Relaxed structures from a DFT study of Cl on Te's site in free-standing monolayer 2H-WTe2

They can include metastable forms and reference structures, such as a clean host or a free molecule. Learned potentials proposed many of the starting structures, and made any amorphous part.

A slab (ClTe71W36, net moment 1 μB), relaxed in HSE06:
108
Lattice="21.1208 0 0 -10.5604 18.2912 0 0 0 20" pbc="T T F"
Te 0.002 2.126 8.082
Te 3.5 2.049 8.27
Te 7.027 2.034 8.307
Te 10.562 2.034 8.288
Te 14.097 2.034 8.306
Te 17.625 2.049 8.271
Te -1.774 5.099 8.274
Te 1.778 5.099 8.275
Te 5.281 5.085 8.277
Te 8.801 5.079 8.304
Te 12.324 5.079 8.305
Te 15.844 5.085 8.277
Te -3.52 8.14 8.293
Te 0.002 8.146 8.27
Te 3.524 8.14 8.292
Te 7.041 8.124 8.305
Te 10.562 8.122 8.29
Te 14.084 8.124 8.304
Te -5.278 11.174 8.287
Te -1.758 11.186 8.295
Te 1.762 11.186 8.295
Te 5.282 11.174 8.287
Te 8.796 11.164 8.313
Te 12.329 11.164 8.314
Te -7.035 14.209 8.269
Te -3.528 14.232 8.31
Te 0.002 14.232 8.281
Te 3.532 14.232 8.309
Te 7.038 14.209 8.27
Te 10.562 14.179 8.259
Te -8.864 17.252 8.343
Te -5.297 17.276 8.264
Te -1.763 17.28 8.295
Te 1.766 17.28 8.296
Te 5.3 17.276 8.264
Te 8.867 17.253 8.343
W 0.001 0.288 10.026
W -1.67 3.038 10.027
W 1.674 3.037 10.027
W 3.523 0.018 10.059
W 10.562 0.012 10.089
W 17.602 0.017 10.059
W 8.807 3.042 10.092
W 12.318 3.042 10.092
W 5.245 3.07 10.083
W 15.878 3.07 10.083
W 0.001 6.108 10.058
W 3.536 6.101 10.084
W 7.025 6.084 10.094
W 10.562 6.103 10.098
W 14.1 6.085 10.094
W 17.59 6.1 10.084
W -1.747 9.143 10.084
W 1.751 9.142 10.084
W 8.81 9.122 10.098
W 12.315 9.121 10.098
W -5.274 9.152 10.093
W 5.277 9.152 10.093
W -7.013 12.199 10.093
W -3.528 12.181 10.09
W 0.001 12.21 10.088
W 3.532 12.182 10.09
W 7.018 12.199 10.093
W 10.562 12.194 10.095
W 8.817 15.127 10.083
W 12.308 15.126 10.083
W -1.745 15.246 10.087
W 1.75 15.246 10.087
W -5.314 15.264 10.084
W 5.317 15.263 10.084
W -3.547 18.275 10.083
W 3.551 18.276 10.083
Cl 0.002 2.147 11.592
Te 3.455 2.04 11.848
Te 17.67 2.04 11.847
Te -1.745 5.066 11.843
Te 1.749 5.066 11.843
Te -8.871 17.292 11.782
Te 8.875 17.293 11.783
Te 7.016 2.029 11.866
Te 10.562 2.03 11.896
Te 14.109 2.029 11.867
Te 5.27 5.078 11.898
Te 8.797 5.075 11.887
Te 12.327 5.075 11.886
Te 15.855 5.078 11.898
Te -3.51 8.132 11.881
Te 0.002 8.12 11.882
Te 3.514 8.132 11.882
Te 7.035 8.122 11.887
Te 10.562 8.121 11.907
Te 14.089 8.122 11.888
Te -5.275 11.175 11.899
Te -1.756 11.18 11.88
Te 1.759 11.18 11.879
Te 5.279 11.176 11.899
Te 8.794 11.169 11.879
Te 12.331 11.169 11.878
Te -7.036 14.222 11.905
Te -3.532 14.237 11.864
Te 0.002 14.232 11.894
Te 3.535 14.237 11.865
Te 7.04 14.222 11.905
Te 10.562 14.191 11.918
Te -5.318 17.289 11.886
Te -1.769 17.281 11.878
Te 1.772 17.281 11.878
Te 5.322 17.289 11.886

A slab (ClTe71W36, charge -1, net moment 2 μB), relaxed in HSE06:
108
Lattice="21.1208 0 0 -10.5604 18.2912 0 0 0 20" pbc="T T F"
Te -0.001 2.113 8.074
Te 7.027 2.034 8.31
Te 10.56 2.036 8.31
Te 14.094 2.034 8.31
Te 3.503 2.053 8.282
Te 17.618 2.052 8.282
Te -1.779 5.087 8.299
Te 1.781 5.087 8.3
Te 5.282 5.087 8.293
Te 8.799 5.082 8.32
Te 12.322 5.082 8.32
Te 15.84 5.086 8.293
Te -3.521 8.142 8.299
Te 0 8.142 8.285
Te 3.522 8.143 8.298
Te 7.038 8.129 8.318
Te 10.56 8.126 8.303
Te 14.083 8.128 8.318
Te -5.28 11.175 8.305
Te -1.759 11.183 8.309
Te 1.759 11.183 8.31
Te 5.28 11.175 8.306
Te 8.793 11.17 8.328
Te 12.328 11.17 8.328
Te -7.031 14.21 8.27
Te -3.529 14.231 8.323
Te 0 14.23 8.293
Te 3.529 14.232 8.323
Te 7.031 14.21 8.27
Te 10.56 14.196 8.293
Te -5.298 17.274 8.285
Te -1.765 17.279 8.311
Te 1.765 17.279 8.311
Te 5.297 17.274 8.285
Te -8.863 17.258 8.353
Te 8.862 17.258 8.353
W 0 0.295 10.035
W -1.658 3.007 10.035
W 1.656 3.004 10.035
W 3.518 0.025 10.068
W 10.56 0.006 10.1
W 17.602 0.025 10.068
W 8.792 3.042 10.104
W 12.329 3.042 10.104
W 5.258 3.068 10.093
W 15.864 3.067 10.093
W 0 6.105 10.068
W 3.543 6.116 10.094
W 7.025 6.091 10.106
W 10.561 6.109 10.109
W 14.096 6.091 10.106
W 17.581 6.114 10.094
W -5.27 9.148 10.105
W -1.754 9.139 10.095
W 1.755 9.138 10.095
W 5.27 9.148 10.105
W 8.809 9.125 10.11
W 12.313 9.125 10.11
W -7.016 12.213 10.105
W -3.526 12.183 10.101
W 0 12.21 10.099
W 3.526 12.183 10.101
W 7.016 12.214 10.105
W 10.56 12.193 10.106
W 8.782 15.14 10.094
W 12.339 15.14 10.094
W -5.321 15.25 10.094
W -1.746 15.242 10.098
W 1.745 15.242 10.098
W 5.321 15.25 10.095
W -3.545 18.288 10.094
W 3.545 18.288 10.094
Cl -0.001 2.135 11.626
Te -1.75 5.053 11.838
Te 1.752 5.053 11.837
Te -8.87 17.3 11.792
Te 8.87 17.3 11.792
Te 3.458 2.043 11.855
Te 7.014 2.029 11.884
Te 10.56 2.032 11.896
Te 14.106 2.029 11.884
Te 17.663 2.043 11.856
Te 5.27 5.08 11.904
Te 8.795 5.077 11.893
Te 12.326 5.077 11.893
Te 15.851 5.079 11.903
Te -3.511 8.133 11.898
Te 0 8.115 11.888
Te 3.511 8.134 11.898
Te 7.033 8.127 11.896
Te 10.561 8.125 11.917
Te 14.088 8.126 11.896
Te -5.277 11.177 11.903
Te -1.756 11.177 11.888
Te 1.756 11.177 11.888
Te 5.277 11.177 11.902
Te 8.791 11.175 11.887
Te 12.33 11.175 11.887
Te -7.033 14.224 11.926
Te -3.532 14.237 11.873
Te 0 14.23 11.904
Te 3.532 14.237 11.873
Te 7.033 14.224 11.926
Te 10.56 14.208 11.906
Te -5.32 17.288 11.886
Te -1.772 17.279 11.885
Te 1.771 17.279 11.885
Te 5.319 17.288 11.886

A slab (ClTe71W36, charge -2, net moment 1 μB), relaxed in HSE06:
108
Lattice="21.1208 0 0 -10.5604 18.2912 0 0 0 20" pbc="T T F"
Te 3.603 2.004 8.019
Te 17.521 2.003 8.032
Te 0.002 8.176 8.137
Te 10.562 2.018 8.226
Te 0.01 2.126 8.156
Te 5.277 5.066 8.218
Te 8.811 5.075 8.236
Te 12.314 5.074 8.237
Te 15.848 5.067 8.217
Te -3.504 8.114 8.234
Te 3.508 8.115 8.235
Te 10.562 8.127 8.243
Te -5.281 11.174 8.239
Te 5.284 11.174 8.238
Te -7.041 14.226 8.229
Te -3.511 14.221 8.234
Te 0.001 14.221 8.233
Te 3.514 14.221 8.235
Te 7.045 14.228 8.23
Te 10.563 14.257 8.241
Te -8.801 17.315 8.238
Te -5.279 17.267 8.245
Te -1.749 17.266 8.225
Te 1.75 17.266 8.226
Te 5.276 17.263 8.237
Te 8.805 17.319 8.245
Te 7.033 2.041 8.287
Te 14.09 2.038 8.285
Te -1.741 5.008 8.326
Te 1.745 5.014 8.32
Te 7.032 8.111 8.266
Te 14.092 8.112 8.267
Te -1.764 11.169 8.254
Te 1.767 11.169 8.254
Te 8.805 11.181 8.254
Te 12.32 11.181 8.253
W 0.009 0.136 9.977
W 3.553 0.137 9.998
W 17.554 0.125 9.999
W 2.006 2.801 9.965
W 19.136 2.79 9.966
W 5.152 3.011 10.025
W 15.962 3.016 10.025
W 8.844 3.059 10.038
W 12.282 3.056 10.037
W 7.047 6.05 10.037
W 14.08 6.048 10.037
W 3.566 6.093 10.026
W 10.562 6.099 10.042
W 17.556 6.093 10.027
W 0.003 6.282 10.014
W -5.252 9.149 10.037
W -1.717 9.115 10.03
W 1.72 9.117 10.03
W 5.257 9.149 10.036
W 8.81 9.14 10.042
W 12.313 9.141 10.042
W -7.034 12.2 10.037
W -3.53 12.198 10.034
W 0.002 12.2 10.033
W 3.534 12.196 10.034
W 7.037 12.201 10.037
W 10.563 12.22 10.039
W -5.278 15.217 10.027
W -1.751 15.243 10.031
W 1.753 15.242 10.031
W 5.281 15.222 10.026
W -8.784 15.251 10.029
W 8.79 15.251 10.028
W -3.499 18.254 10.026
W 0 18.283 10.033
W 3.505 18.251 10.026
Cl 0.011 2.148 11.358
Te -1.731 4.971 11.684
Te 1.735 4.976 11.688
Te 7.018 2.036 11.773
Te 10.562 2.014 11.847
Te 14.104 2.033 11.775
Te 5.267 5.052 11.837
Te 8.806 5.072 11.842
Te 12.318 5.071 11.841
Te 15.857 5.053 11.839
Te -3.497 8.108 11.828
Te 3.501 8.108 11.827
Te 7.027 8.109 11.812
Te 10.562 8.126 11.842
Te 14.097 8.109 11.811
Te -5.278 11.175 11.834
Te -1.762 11.166 11.811
Te 1.765 11.166 11.812
Te 5.282 11.175 11.834
Te 8.803 11.186 11.826
Te 12.322 11.186 11.827
Te -7.041 14.239 11.832
Te -3.515 14.227 11.828
Te 0.001 14.223 11.83
Te 3.518 14.227 11.826
Te 7.045 14.241 11.831
Te 10.563 14.27 11.825
Te -5.301 17.28 11.789
Te -1.756 17.267 11.836
Te 1.757 17.267 11.834
Te 5.298 17.276 11.797
Te -8.808 17.357 11.773
Te 8.813 17.361 11.766
Te 0.002 8.159 11.912
Te 3.555 1.988 11.981
Te 17.568 1.987 11.969

A slab (ClTe71W36, charge +1), relaxed in rev-vdW-DF2:
108
Lattice="21.2486 0 0 -10.6243 18.4018 0 0 0 20" pbc="T T F"
Te 0 2.046 8.112
Te 3.541 2.058 8.213
Te 7.082 2.05 8.244
Te 14.168 2.05 8.245
Te 17.707 2.058 8.216
Te -1.782 5.107 8.214
Te 1.783 5.106 8.214
Te 5.317 5.115 8.242
Te 15.933 5.115 8.243
Te -3.545 8.177 8.243
Te 0.001 8.178 8.233
Te 3.546 8.176 8.243
Te -1.772 11.245 8.244
Te 1.773 11.245 8.245
Te -7.089 14.309 8.241
Te -3.544 14.313 8.245
Te 0 14.315 8.247
Te 3.544 14.313 8.246
Te 7.087 14.31 8.245
Te 10.624 14.305 8.242
Te -8.866 17.372 8.214
Te -5.316 17.38 8.235
Te -1.772 17.384 8.245
Te 1.772 17.384 8.247
Te 5.315 17.38 8.236
Te 8.864 17.372 8.214
Te 10.625 2.049 8.251
Te 8.856 5.114 8.25
Te 12.394 5.114 8.252
Te 7.087 8.178 8.252
Te 10.625 8.177 8.254
Te 14.163 8.178 8.25
Te -5.315 11.244 8.25
Te 5.315 11.244 8.251
Te 8.855 11.241 8.251
Te 12.393 11.241 8.251
W 3.513 0.017 10.027
W 17.734 0.015 10.03
W -0.002 0.054 9.996
W -1.723 3.042 9.996
W 1.725 3.041 9.995
W 0 6.104 10.028
W 7.073 0.005 10.056
W 10.623 0.003 10.063
W 14.177 0.007 10.058
W 5.296 3.069 10.055
W 8.848 3.071 10.066
W 12.401 3.069 10.066
W 15.952 3.069 10.057
W -3.535 6.123 10.055
W 3.535 6.122 10.055
W 7.082 6.132 10.067
W 10.624 6.134 10.071
W 14.169 6.133 10.067
W -1.77 9.192 10.055
W 1.772 9.191 10.056
W 5.312 9.195 10.065
W 8.855 9.2 10.07
W 12.395 9.199 10.07
W 15.937 9.195 10.065
W -3.543 12.268 10.062
W 0 12.266 10.06
W 3.544 12.268 10.063
W 7.088 12.269 10.066
W 10.624 12.268 10.066
W 14.16 12.271 10.064
W -8.862 15.346 10.054
W -5.324 15.338 10.055
W -1.775 15.339 10.06
W 1.775 15.338 10.061
W 5.322 15.34 10.057
W 8.863 15.347 10.056
Cl -0.001 2.044 11.473
Te 3.494 2.051 11.845
Te 17.756 2.051 11.845
Te -1.751 5.069 11.844
Te 1.752 5.069 11.844
Te -8.884 17.418 11.844
Te 8.884 17.418 11.846
Te 7.068 2.046 11.874
Te 10.624 2.046 11.88
Te 14.18 2.046 11.877
Te 5.304 5.107 11.877
Te 8.851 5.111 11.886
Te 12.398 5.111 11.885
Te 15.945 5.109 11.878
Te -3.535 8.169 11.875
Te 0 8.15 11.859
Te 3.536 8.167 11.875
Te 7.081 8.176 11.885
Te 10.625 8.178 11.888
Te 14.169 8.177 11.885
Te -5.313 11.246 11.878
Te -1.77 11.239 11.874
Te 1.77 11.239 11.874
Te 5.313 11.245 11.88
Te 8.854 11.247 11.886
Te 12.395 11.247 11.884
Te -7.091 14.322 11.875
Te -3.549 14.318 11.874
Te -0.001 14.314 11.874
Te 3.548 14.318 11.876
Te 7.091 14.323 11.875
Te 10.624 14.319 11.877
Te -5.34 17.394 11.858
Te -1.779 17.384 11.875
Te 1.778 17.384 11.875
Te 5.339 17.394 11.862

A slab (ClTe71W36, net moment 1 μB), relaxed in rev-vdW-DF2:
108
Lattice="21.2486 0 0 -10.6243 18.4018 0 0 0 20" pbc="T T F"
Te 0 2.045 8.115
Te 7.083 2.049 8.248
Te 14.166 2.05 8.248
Te 3.544 2.057 8.213
Te 17.704 2.057 8.214
Te -1.783 5.108 8.216
Te 1.783 5.108 8.215
Te 5.317 5.115 8.247
Te 15.931 5.115 8.246
Te -3.546 8.177 8.247
Te 0 8.178 8.239
Te 3.546 8.177 8.246
Te -1.772 11.245 8.247
Te 1.772 11.245 8.248
Te -7.087 14.309 8.246
Te -3.543 14.312 8.248
Te 3.543 14.312 8.247
Te 7.087 14.31 8.248
Te 10.624 14.306 8.245
Te -8.863 17.37 8.218
Te -5.313 17.379 8.239
Te -1.771 17.381 8.247
Te 1.771 17.381 8.248
Te 5.313 17.38 8.239
Te 8.863 17.371 8.215
Te 10.624 2.048 8.254
Te 8.855 5.114 8.253
Te 12.393 5.115 8.255
Te 7.086 8.179 8.254
Te 10.624 8.178 8.257
Te 14.162 8.179 8.254
Te -5.315 11.244 8.255
Te 5.314 11.244 8.255
Te 8.855 11.242 8.255
Te 12.393 11.242 8.255
Te 0 14.313 8.25
W -0.002 0.048 9.992
W 3.517 0.018 10.027
W 17.734 0.016 10.027
W -1.731 3.042 9.992
W 1.732 3.043 9.992
W 0.001 6.104 10.027
W 7.076 0.003 10.056
W 10.624 0 10.063
W 14.172 0.004 10.056
W 5.296 3.066 10.055
W 8.849 3.071 10.066
W 12.399 3.07 10.066
W 15.952 3.068 10.055
W -3.536 6.123 10.055
W 3.533 6.123 10.055
W 7.083 6.133 10.067
W 10.623 6.134 10.071
W 14.167 6.134 10.067
W -1.772 9.194 10.056
W 1.772 9.193 10.056
W 5.312 9.195 10.066
W 8.854 9.2 10.071
W 12.394 9.2 10.071
W 15.935 9.195 10.066
W -3.54 12.268 10.063
W -0.001 12.264 10.061
W 3.542 12.269 10.063
W 7.088 12.269 10.066
W 10.624 12.27 10.067
W 14.161 12.27 10.066
W -5.32 15.337 10.056
W -1.774 15.337 10.061
W 1.775 15.337 10.061
W 5.318 15.338 10.056
W 8.863 15.346 10.055
W 12.388 15.343 10.055
Cl 0.001 2.046 11.456
Te 3.493 2.05 11.842
Te 17.755 2.051 11.841
Te -1.753 5.067 11.838
Te 1.752 5.067 11.84
Te -8.883 17.417 11.837
Te 8.883 17.418 11.84
Te 7.069 2.045 11.87
Te 10.624 2.045 11.876
Te 14.179 2.045 11.871
Te 5.304 5.107 11.871
Te 8.851 5.111 11.883
Te 12.397 5.111 11.882
Te 15.944 5.108 11.873
Te 0 8.149 11.854
Te -3.536 8.168 11.871
Te 3.535 8.167 11.872
Te 7.081 8.177 11.882
Te 10.624 8.178 11.885
Te 14.167 8.177 11.883
Te -5.312 11.245 11.876
Te -1.77 11.238 11.873
Te 1.77 11.238 11.872
Te 5.312 11.245 11.876
Te 8.854 11.248 11.882
Te 12.394 11.248 11.882
Te -7.09 14.323 11.872
Te -3.547 14.317 11.872
Te 0 14.313 11.871
Te 3.547 14.317 11.873
Te 7.09 14.323 11.87
Te 10.625 14.321 11.874
Te -5.338 17.394 11.855
Te -1.778 17.382 11.873
Te 1.777 17.382 11.873
Te 5.338 17.395 11.854

A slab (ClTe71W36, charge -1), relaxed in rev-vdW-DF2:
108
Lattice="21.2486 0 0 -10.6243 18.4018 0 0 0 20" pbc="T T F"
Te 0 2.046 7.966
Te 5.332 5.123 8.33
Te 15.92 5.122 8.331
Te 0.001 8.154 8.33
Te 0.001 14.313 8.349
Te 10.625 14.292 8.331
Te -5.334 17.393 8.33
Te 5.336 17.393 8.33
Te 7.077 2.047 8.361
Te 10.626 2.049 8.36
Te 14.174 2.047 8.362
Te 3.499 2.101 8.4
Te 17.751 2.1 8.399
Te -1.795 5.048 8.399
Te 1.798 5.047 8.401
Te 8.856 5.112 8.387
Te 12.395 5.111 8.387
Te -3.538 8.172 8.362
Te 3.541 8.173 8.361
Te 7.084 8.181 8.387
Te 10.626 8.179 8.363
Te 14.167 8.18 8.387
Te -5.314 11.244 8.36
Te -1.77 11.236 8.377
Te 1.772 11.236 8.377
Te 5.316 11.244 8.36
Te 8.853 11.246 8.387
Te 12.398 11.246 8.387
Te -7.087 14.318 8.361
Te -3.55 14.318 8.377
Te 3.552 14.318 8.378
Te 7.089 14.318 8.361
Te -8.922 17.39 8.4
Te -1.778 17.386 8.377
Te 1.781 17.386 8.377
Te 8.925 17.39 8.402
W 3.537 0.004 10.148
W 17.713 0.004 10.148
W 0.002 0.346 10.113
W -1.476 2.898 10.112
W 1.475 2.895 10.112
W 0.001 6.129 10.148
W 7.043 -0.001 10.174
W 10.625 0.018 10.181
W 14.208 -0.002 10.175
W 8.856 3.048 10.186
W 12.395 3.048 10.186
W 5.351 3.131 10.176
W 15.901 3.13 10.176
W 3.616 6.136 10.176
W 7.064 6.123 10.188
W 14.188 6.123 10.189
W 17.636 6.135 10.176
W 10.626 6.152 10.192
W -5.294 9.212 10.186
W -1.747 9.167 10.174
W 1.75 9.167 10.174
W 5.296 9.213 10.186
W 8.87 9.193 10.192
W 12.382 9.193 10.193
W -7.064 12.278 10.186
W -3.555 12.26 10.181
W 0.001 12.282 10.177
W 3.557 12.259 10.181
W 7.066 12.278 10.186
W 10.625 12.292 10.189
W -1.757 15.329 10.177
W 1.76 15.329 10.177
W 8.89 15.27 10.176
W 12.36 15.271 10.176
W -5.331 15.372 10.174
W 5.333 15.372 10.175
Te 3.459 2.084 11.913
Te 17.792 2.083 11.913
Te -1.761 5.021 11.913
Te 1.764 5.02 11.911
Te -8.928 17.433 11.912
Te 8.931 17.433 11.911
Cl 0 2.045 11.986
Te 7.065 2.04 11.997
Te 10.625 2.044 12.009
Te 14.186 2.04 11.998
Te 5.32 5.116 12.033
Te 8.852 5.106 11.992
Te 12.399 5.106 11.993
Te 15.932 5.116 12.033
Te 0.001 8.128 12
Te -3.526 8.166 11.997
Te 3.528 8.166 11.998
Te 7.077 8.18 11.992
Te 10.625 8.179 12.023
Te 14.174 8.18 11.993
Te -5.309 11.247 12.009
Te -1.766 11.231 11.978
Te 1.769 11.231 11.978
Te 5.312 11.247 12.009
Te 8.851 11.252 11.993
Te 12.4 11.252 11.993
Te -7.087 14.332 11.998
Te -3.552 14.324 11.978
Te 0.001 14.313 12.005
Te 3.554 14.323 11.978
Te 7.089 14.332 11.998
Te 10.625 14.306 12.034
Te -5.356 17.406 12
Te -1.785 17.385 11.978
Te 1.786 17.385 11.978
Te 5.358 17.406 12.001

A slab (ClTe71W36, charge -2, net moment 1 μB), relaxed in rev-vdW-DF2:
108
Lattice="21.2486 0 0 -10.6243 18.4018 0 0 0 20" pbc="T T F"
Te 0 2.048 7.964
Te 5.332 5.12 8.345
Te 15.913 5.122 8.341
Te 0 8.147 8.342
Te -7.08 14.313 8.347
Te 7.081 14.314 8.349
Te -5.335 17.388 8.346
Te 5.336 17.388 8.345
Te 7.081 2.041 8.351
Te 14.168 2.041 8.352
Te 3.523 2.099 8.397
Te 10.625 2.05 8.38
Te 17.729 2.103 8.402
Te -1.808 5.033 8.426
Te 1.804 5.03 8.428
Te 8.854 5.111 8.397
Te 12.394 5.111 8.397
Te -3.539 8.174 8.356
Te 3.538 8.174 8.356
Te 7.079 8.183 8.397
Te 10.624 8.179 8.367
Te 14.168 8.182 8.396
Te -5.314 11.242 8.373
Te -1.769 11.229 8.386
Te 1.77 11.23 8.387
Te 5.313 11.243 8.372
Te 8.847 11.246 8.4
Te 12.401 11.246 8.4
Te -3.549 14.314 8.388
Te 0.001 14.308 8.353
Te 3.55 14.315 8.388
Te 10.624 14.3 8.362
Te -8.92 17.383 8.411
Te -1.781 17.381 8.387
Te 1.782 17.382 8.387
Te 8.926 17.388 8.417
W 0.013 0.363 10.117
W 1.501 2.84 10.117
W -1.494 2.851 10.118
W 3.539 0.014 10.153
W 7.046 0.01 10.18
W 10.625 0.008 10.187
W 14.204 0.01 10.181
W 17.708 0.016 10.154
W 8.834 3.042 10.192
W 12.415 3.043 10.192
W 5.376 3.117 10.182
W 15.869 3.124 10.183
W -0.003 6.124 10.156
W 7.064 6.127 10.195
W 14.185 6.126 10.195
W 3.62 6.156 10.183
W 10.625 6.157 10.199
W 17.622 6.156 10.183
W -5.284 9.205 10.193
W -1.758 9.159 10.182
W 1.759 9.159 10.182
W 5.283 9.208 10.193
W 8.87 9.186 10.2
W 12.378 9.186 10.2
W -7.058 12.295 10.193
W -3.552 12.255 10.188
W 0 12.281 10.185
W 3.553 12.255 10.188
W 7.056 12.294 10.194
W 10.624 12.284 10.196
W -1.752 15.322 10.184
W 1.753 15.322 10.184
W 8.848 15.264 10.183
W 12.402 15.264 10.183
W -5.344 15.353 10.181
W 5.344 15.354 10.181
Te 3.483 2.08 11.929
Te 17.767 2.085 11.923
Te -1.776 5.005 11.899
Te 1.772 5.001 11.897
Te -8.925 17.428 11.915
Te 8.933 17.433 11.909
Te 7.068 2.033 12.02
Te 10.625 2.045 12.002
Te 14.18 2.034 12.02
Cl -0.001 2.055 11.996
Te 5.321 5.113 12.032
Te 8.85 5.105 11.995
Te 12.398 5.105 11.996
Te 15.925 5.115 12.036
Te 0 8.122 12.004
Te -3.527 8.167 12.018
Te 3.526 8.166 12.018
Te 7.073 8.182 11.997
Te 10.624 8.178 12.033
Te 14.175 8.181 11.998
Te -5.309 11.245 12.01
Te -1.766 11.225 11.984
Te 1.766 11.225 11.984
Te 5.308 11.245 12.013
Te 8.844 11.252 11.994
Te 12.403 11.251 11.993
Te -7.08 14.328 12.025
Te -3.552 14.321 11.98
Te 0 14.308 12.015
Te 3.552 14.321 11.981
Te 7.081 14.329 12.025
Te 10.625 14.314 12.016
Te -5.358 17.401 11.996
Te -1.787 17.381 11.981
Te 1.788 17.381 11.981
Te 5.359 17.402 11.998
